Relaxed structures from a DFT study of an O vacancy holding one H in amorphous In-Ga oxide (In:Ga = 1:1)

They can include metastable forms and reference structures, such as a clean host or a free molecule. Learned potentials proposed many of the starting structures, and made any amorphous part.

A periodic cell (Ga36HIn36O107, charge +1), relaxed in HSE06:
180
Lattice="13.2648 0 0 0 13.2648 0 0 0 13.2648" pbc="T T T"
In 3.521 6.758 0.06
In 3.725 0.315 0.263
In 3.297 3.42 0.258
Ga 6.875 3.093 0.369
O 1.185 3.749 0.403
O 7.943 4.587 0.504
O 7.613 11.94 0.639
O 8.085 1.709 0.754
Ga 7.006 6.119 0.792
In 12.792 2.487 0.931
O 11.841 8.217 0.927
In 7.508 9.724 0.891
O 8.06 7.65 0.957
O 9.577 9.817 0.955
O 5.254 3.239 1.164
O 10.682 2.637 1.447
O 3.281 5.187 1.439
In 4.133 9.976 1.397
Ga 10.487 11.412 1.359
O 4.401 12.008 1.444
O 2.764 1.641 1.528
O 10.316 5.474 1.626
In 0.571 8.425 1.561
In 0.854 12.043 1.629
O 4.028 7.967 1.689
O 1.904 10.084 1.698
Ga 6.199 12.222 1.796
O 13.146 0.634 1.93
In 10.045 7.724 1.928
O 12.183 11.281 2.235
O 9.948 12.927 2.25
In 1.43 4.835 2.463
O 6.298 5.949 2.528
O 0.637 6.704 2.605
O 6.582 10.546 2.603
O 13.149 3.508 2.742
Ga 10.256 3.928 2.736
In 8.419 1.048 2.781
O 6.473 0.4 2.861
In 4.862 4.282 2.907
In 11.618 0.305 3.273
Ga 2.469 1.843 3.302
O 10.524 9.49 3.371
O 8.937 2.905 3.634
O 2.897 3.611 3.566
O 1.655 12.057 3.578
In 4.356 7.596 3.687
O 4.249 9.816 3.682
Ga 7.332 6.633 3.841
O 9.064 7.307 3.751
O 0.246 9.187 3.76
Ga 12.106 10.342 3.892
In 2.191 10.057 3.994
O 5.903 3.011 4.329
O 10.994 4.491 4.337
O 4.367 5.65 4.406
O 3.544 0.908 4.452
O 1.034 1.605 4.632
O 11.355 1.812 4.596
O 6.339 8.001 4.64
In 6.036 10.425 4.623
In 5.557 0.956 4.658
In 0.422 7.148 4.653
O 2.502 7.908 4.666
In 12.816 3.391 4.775
O 1.123 5.164 4.811
O 12.409 12.13 4.784
O 8.815 0.492 4.86
Ga 9.709 9.245 4.946
Ga 0.812 13.014 4.869
O 7.786 5.429 5.16
In 9.975 6.016 5.242
Ga 9.603 2.142 5.313
Ga 2.899 5.051 5.366
O 11.771 7.091 5.395
O 8.201 10.254 5.383
O 6.147 12.382 5.471
Ga 6.846 3.913 5.596
O 11.4 9.877 5.776
O 2.371 10.047 6.082
In 8.147 12.286 6.195
In 2.652 1.564 6.282
O 7.973 2.696 6.397
O 9.448 8.027 6.38
In 7.403 8.354 6.499
O 1.713 12.964 6.47
O 2.687 3.644 6.567
Ga 2.633 8.209 6.575
O 3.37 6.42 6.733
O 5.928 9.715 6.745
O 4.67 1.456 6.89
O 12.884 3.902 6.906
O 0.858 7.737 6.945
In 11.782 11.543 6.895
O 10.413 2.409 7.091
O 5.689 4.283 7.061
In 11.553 8.14 7.139
O 9.946 5.255 7.192
O 12.276 0.23 7.279
Ga 2.193 11.388 7.252
O 9.916 12.412 7.287
Ga 11.196 3.976 7.691
In 5.116 6.172 7.712
Ga 1.259 3.753 7.779
O 7.1 6.769 7.797
O 3.903 11.629 7.88
Ga 10.632 0.798 8.049
Ga 4.965 2.914 8.051
Ga 4.846 10.068 8.124
O 0.525 11.207 8.094
O 7.151 12.303 8.134
O 1.499 1.964 8.228
Ga 8.034 2.525 8.237
O 3.62 8.673 8.166
In 5.287 13.182 8.206
Ga 8.59 5.756 8.38
Ga 0.811 6.82 8.541
O 12.254 6.908 8.63
O 11.386 9.823 8.574
In 0.248 0.23 8.847
O 6.368 2.046 8.887
O 1.696 5.231 8.855
O 9.008 1.149 8.956
O 8.32 4.09 9.197
O 3.76 3.433 9.356
O 9.508 6.945 9.421
O 11.359 4.175 9.503
Ga 8.221 12.85 9.556
O 11.649 1 9.73
O 4.77 5.991 9.735
O 4.225 0.685 9.752
In 0.073 10.003 9.752
Ga 10.084 10.115 9.797
O 1.368 8.035 9.855
O 5.061 10.101 9.965
Ga 3.212 5.053 10.054
O 9.702 11.829 10.064
In 2.513 1.932 10.249
O 1.619 0.108 10.293
In 11.329 6.121 10.294
In 3.262 9.002 10.281
O 12.817 11.829 10.743
O 0.749 3.066 10.828
O 1.883 10.428 10.828
In 11.903 2.766 10.92
O 7.042 13.19 10.874
In 5.581 1.47 11.042
O 6.957 8.177 11.011
Ga 8.062 4.088 11.101
O 7.514 5.815 11.068
Ga 8.657 7.334 11.055
O 9.612 9.053 11.147
O 13.26 6 11.176
Ga 5.758 6.743 11.223
H 7.533 10.825 11.247
O 12.497 8.816 11.271
Ga 6.301 9.893 11.329
Ga 1.302 12.04 11.466
In 11.126 12.897 11.459
Ga 0.618 7.647 11.58
O 4.124 7.759 11.587
O 6.734 3.022 11.757
O 2.675 5.021 11.8
O 9.632 3.496 11.987
Ga 0.735 4.509 12.019
O 10.145 6.443 12.018
O 3.582 1.961 12.081
O 9.343 0.439 12.213
O 11.721 1.438 12.552
O 12.07 4.164 12.632
Ga 7.569 0.029 12.68
In 11.055 9.351 12.659
O 5.541 6.091 12.949
O 11.229 11.416 12.932
O 5.752 0.596 13.016
Ga 10.385 4.931 13.115
O 1.568 7.705 13.095
O 5.696 9.814 13.114
O 1.874 12.498 13.124
Ga 9.841 1.946 13.159
